Relaxed structures from a DFT study of AlClF2 adsorbed on Al/Rh-terminated RhAl(110)

They can include metastable forms and reference structures, such as a clean host or a free molecule. Learned potentials proposed many of the starting structures, and made any amorphous part.

A slab (Al33ClF2Rh32), relaxed in rev-vdW-DF2 with the first 32 atoms held:
68
Lattice="10.3569 0 0 -3.4523 9.7646 0 0 0 22.5" pbc="T T F"
Rh 0.863 1.221 6
Al 3.452 1.221 6
Rh 6.042 1.221 6
Al 8.631 1.221 6
Al 0 3.662 6
Rh 2.589 3.662 6
Al 5.178 3.662 6
Rh 7.768 3.662 6
Rh -0.863 6.103 6
Al 1.726 6.103 6
Rh 4.315 6.103 6
Al 6.905 6.103 6
Al -1.726 8.544 6
Rh 0.863 8.544 6
Al 3.452 8.544 6
Rh 6.042 8.544 6
Al 0 0 8.114
Rh 2.589 0 8.114
Al 5.178 0 8.114
Rh 7.768 0 8.114
Rh -0.863 2.441 8.114
Al 1.726 2.441 8.114
Rh 4.315 2.441 8.114
Al 6.905 2.441 8.114
Al -1.726 4.882 8.114
Rh 0.863 4.882 8.114
Al 3.452 4.882 8.114
Rh 6.042 4.882 8.114
Rh -2.589 7.324 8.114
Al 0 7.324 8.114
Rh 2.589 7.324 8.114
Al 5.179 7.324 8.114
Rh 0.86 1.222 10.187
Al 3.448 1.221 10.228
Rh 6.057 1.212 10.176
Al 8.637 1.227 10.25
Al -0.007 3.649 10.233
Rh 2.587 3.669 10.199
Al 5.178 3.664 10.242
Rh 7.773 3.659 10.183
Rh -0.861 6.095 10.173
Rh 4.295 6.109 10.217
Al 6.909 6.107 10.233
Al -1.729 8.544 10.24
Rh 0.876 8.533 10.196
Rh 6.034 8.552 10.185
Al 1.737 6.106 10.273
Al 3.455 8.541 10.259
Rh 2.596 0.001 12.235
Rh 4.33 2.41 12.219
Rh 6.072 4.889 12.229
Rh 7.76 7.327 12.24
Rh 7.777 0.011 12.253
Rh -0.851 2.459 12.258
Rh 0.86 4.903 12.289
Rh 2.606 7.318 12.334
Al 0.019 0.011 12.433
Al 5.168 0.004 12.387
Al 1.732 2.464 12.446
Al 6.917 2.458 12.414
Al -0.048 7.311 12.405
Al 5.197 7.314 12.408
Al -1.694 4.904 12.486
Al 3.515 4.809 12.628
F 3.283 4.775 14.504
Al 1.561 5.374 14.593
Cl 2.173 7.54 14.865
F 0.866 4.853 16.009

A slab (Al33ClF2Rh32), relaxed in rev-vdW-DF2 with the first 32 atoms held:
68
Lattice="10.3569 0 0 -3.4523 9.7646 0 0 0 22.5" pbc="T T F"
Rh 0.863 1.221 6
Al 3.452 1.221 6
Rh 6.042 1.221 6
Al 8.631 1.221 6
Al 0 3.662 6
Rh 2.589 3.662 6
Al 5.178 3.662 6
Rh 7.768 3.662 6
Rh -0.863 6.103 6
Al 1.726 6.103 6
Rh 4.315 6.103 6
Al 6.905 6.103 6
Al -1.726 8.544 6
Rh 0.863 8.544 6
Al 3.452 8.544 6
Rh 6.042 8.544 6
Al 0 0 8.114
Rh 2.589 0 8.114
Al 5.178 0 8.114
Rh 7.768 0 8.114
Rh -0.863 2.441 8.114
Al 1.726 2.441 8.114
Rh 4.315 2.441 8.114
Al 6.905 2.441 8.114
Al -1.726 4.882 8.114
Rh 0.863 4.882 8.114
Al 3.452 4.882 8.114
Rh 6.042 4.882 8.114
Rh -2.589 7.324 8.114
Al 0 7.324 8.114
Rh 2.589 7.324 8.114
Al 5.179 7.324 8.114
Rh 0.859 1.224 10.17
Al 3.447 1.215 10.236
Rh 6.043 1.225 10.203
Al 8.617 1.212 10.235
Al 0.004 3.677 10.236
Rh 2.59 3.66 10.182
Al 5.184 3.658 10.239
Rh 7.773 3.658 10.211
Rh -0.867 6.101 10.204
Al 1.725 6.104 10.243
Rh 4.306 6.11 10.178
Al 6.91 6.099 10.239
Rh 0.871 8.539 10.185
Al 3.451 8.545 10.243
Rh 6.043 8.544 10.182
Al -1.723 8.55 10.236
Rh 2.591 -0.001 12.238
Rh 4.3 2.432 12.236
Rh 0.872 4.881 12.24
Rh 6.032 4.889 12.217
Rh -2.587 7.341 12.235
Rh 4.32 9.758 12.239
Rh -0.844 2.428 12.25
Rh 2.595 7.32 12.253
Al 3.451 4.874 12.414
Al 0.002 7.33 12.429
Al 5.186 7.327 12.414
Al 1.722 9.761 12.43
Al 0.012 0.031 12.462
Al 1.701 2.419 12.462
Al 6.879 2.432 12.632
Al -1.726 4.909 12.631
F 7.15 2.471 14.531
F 8.684 4.641 14.531
Al 8.93 2.839 14.584
Cl -0.562 2.23 16.401

A slab (Al33ClF2Rh32), relaxed in rev-vdW-DF2 with the first 32 atoms held:
68
Lattice="10.3569 0 0 -3.4523 9.7646 0 0 0 22.5" pbc="T T F"
Rh 0.863 1.221 6
Al 3.452 1.221 6
Rh 6.042 1.221 6
Al 8.631 1.221 6
Al 0 3.662 6
Rh 2.589 3.662 6
Al 5.178 3.662 6
Rh 7.768 3.662 6
Rh -0.863 6.103 6
Al 1.726 6.103 6
Rh 4.315 6.103 6
Al 6.905 6.103 6
Al -1.726 8.544 6
Rh 0.863 8.544 6
Al 3.452 8.544 6
Rh 6.042 8.544 6
Al 0 0 8.114
Rh 2.589 0 8.114
Al 5.178 0 8.114
Rh 7.768 0 8.114
Rh -0.863 2.441 8.114
Al 1.726 2.441 8.114
Rh 4.315 2.441 8.114
Al 6.905 2.441 8.114
Al -1.726 4.882 8.114
Rh 0.863 4.882 8.114
Al 3.452 4.882 8.114
Rh 6.042 4.882 8.114
Rh -2.589 7.324 8.114
Al 0 7.324 8.114
Rh 2.589 7.324 8.114
Al 5.179 7.324 8.114
Rh 0.854 1.226 10.183
Al 3.45 1.214 10.237
Rh 6.039 1.221 10.182
Al 8.631 1.22 10.243
Al 0 3.662 10.244
Rh 2.592 3.665 10.207
Al 5.173 3.667 10.239
Rh 7.775 3.656 10.18
Rh -0.863 6.104 10.182
Al 1.721 6.088 10.235
Rh 4.31 6.108 10.206
Al 6.899 6.107 10.242
Al -1.721 8.549 10.235
Rh 0.869 8.54 10.172
Rh 6.04 8.539 10.204
Al 3.466 8.553 10.237
Rh 2.587 0 12.236
Rh 7.76 0.009 12.239
Rh 4.313 2.424 12.235
Rh 0.853 4.885 12.242
Rh 6.044 4.88 12.223
Rh -2.57 7.333 12.236
Rh 9.487 2.445 12.253
Rh 2.581 7.335 12.256
Al 0.004 0.004 12.429
Al 1.72 2.429 12.415
Al 6.899 2.437 12.411
Al -1.729 4.891 12.415
Al 0.028 7.348 12.459
Al 1.712 9.733 12.463
Al 3.451 4.885 12.6
Al 5.213 7.331 12.638
F 4.963 7.396 14.525
Al 3.159 7.143 14.616
Cl 3.283 4.908 15.073
F 2.54 7.939 15.936

A slab (Al33ClF2Rh32), relaxed in rev-vdW-DF2 with the first 32 atoms held:
68
Lattice="10.3569 0 0 -3.4523 9.7646 0 0 0 22.5" pbc="T T F"
Rh 0.863 1.221 6
Al 3.452 1.221 6
Rh 6.042 1.221 6
Al 8.631 1.221 6
Al 0 3.662 6
Rh 2.589 3.662 6
Al 5.178 3.662 6
Rh 7.768 3.662 6
Rh -0.863 6.103 6
Al 1.726 6.103 6
Rh 4.315 6.103 6
Al 6.905 6.103 6
Al -1.726 8.544 6
Rh 0.863 8.544 6
Al 3.452 8.544 6
Rh 6.042 8.544 6
Al 0 0 8.114
Rh 2.589 0 8.114
Al 5.178 0 8.114
Rh 7.768 0 8.114
Rh -0.863 2.441 8.114
Al 1.726 2.441 8.114
Rh 4.315 2.441 8.114
Al 6.905 2.441 8.114
Al -1.726 4.882 8.114
Rh 0.863 4.882 8.114
Al 3.452 4.882 8.114
Rh 6.042 4.882 8.114
Rh -2.589 7.324 8.114
Al 0 7.324 8.114
Rh 2.589 7.324 8.114
Al 5.179 7.324 8.114
Rh 0.862 1.223 10.178
Rh 6.041 1.223 10.234
Al 8.645 1.223 10.235
Al -0.002 3.662 10.235
Rh 2.586 3.662 10.187
Al 5.182 3.663 10.23
Rh 7.761 3.655 10.207
Rh -0.866 6.103 10.181
Al 1.713 6.104 10.236
Rh 4.316 6.105 10.182
Al -1.73 8.541 10.229
Al 3.447 8.548 10.242
Rh 6.041 8.545 10.181
Rh 0.865 8.554 10.202
Al 3.452 1.228 10.265
Al 6.902 6.099 10.258
Rh -0.846 2.449 12.242
Rh 0.844 4.894 12.247
Rh -2.573 7.327 12.245
Rh -0.916 9.755 12.235
Rh 4.263 2.554 12.266
Rh 5.96 4.887 12.264
Rh 2.596 7.363 12.281
Rh 4.311 9.719 12.277
Al 1.72 2.442 12.428
Al 8.615 4.888 12.402
Al 3.376 4.972 12.414
Al 0.018 7.327 12.446
Al 5.206 7.305 12.41
Al 5.068 0.069 12.546
Al 7.004 2.354 12.473
Al 6.865 9.761 12.456
Cl 5.78 3.217 14.27
Al 3.322 8.672 14.326
F 1.833 9.695 14.462
F 3.867 8.294 15.847

A slab (Al33ClF2Rh32), relaxed in rev-vdW-DF2 with the first 32 atoms held:
68
Lattice="10.3569 0 0 -3.4523 9.7646 0 0 0 22.5" pbc="T T F"
Rh 0.863 1.221 6
Al 3.452 1.221 6
Rh 6.042 1.221 6
Al 8.631 1.221 6
Al 0 3.662 6
Rh 2.589 3.662 6
Al 5.178 3.662 6
Rh 7.768 3.662 6
Rh -0.863 6.103 6
Al 1.726 6.103 6
Rh 4.315 6.103 6
Al 6.905 6.103 6
Al -1.726 8.544 6
Rh 0.863 8.544 6
Al 3.452 8.544 6
Rh 6.042 8.544 6
Al 0 0 8.114
Rh 2.589 0 8.114
Al 5.178 0 8.114
Rh 7.768 0 8.114
Rh -0.863 2.441 8.114
Al 1.726 2.441 8.114
Rh 4.315 2.441 8.114
Al 6.905 2.441 8.114
Al -1.726 4.882 8.114
Rh 0.863 4.882 8.114
Al 3.452 4.882 8.114
Rh 6.042 4.882 8.114
Rh -2.589 7.324 8.114
Al 0 7.324 8.114
Rh 2.589 7.324 8.114
Al 5.179 7.324 8.114
Rh 0.866 1.214 10.195
Al 3.458 1.225 10.247
Rh 6.046 1.218 10.177
Al 8.638 1.231 10.235
Al 0.004 3.668 10.231
Rh 2.587 3.668 10.187
Rh 7.761 3.662 10.195
Rh -0.856 6.103 10.187
Rh 4.318 6.098 10.193
Al 6.907 6.109 10.247
Rh 0.858 8.545 10.193
Al 3.432 8.515 10.205
Rh 6.038 8.547 10.177
Al 5.187 3.654 10.251
Al 1.726 6.103 10.25
Al -1.736 8.549 10.251
Rh 4.338 2.445 12.248
Rh -0.855 2.453 12.207
Rh -2.593 7.345 12.248
Rh 2.593 7.329 12.246
Rh 4.301 9.744 12.209
Rh 2.579 0.008 12.254
Rh 0.863 4.882 12.253
Rh 6.053 4.875 12.254
Al 5.199 0.028 12.444
Al 1.742 2.437 12.413
Al 3.463 4.887 12.427
Al 8.622 4.896 12.412
Al 0.001 7.335 12.427
Al 5.198 7.351 12.444
Al 6.906 2.427 12.746
Al 6.892 9.761 12.746
Al 8.059 0.411 14.572
F 9.881 0.379 14.602
F 7.421 2.116 14.604
Cl 3.934 9.224 16.329
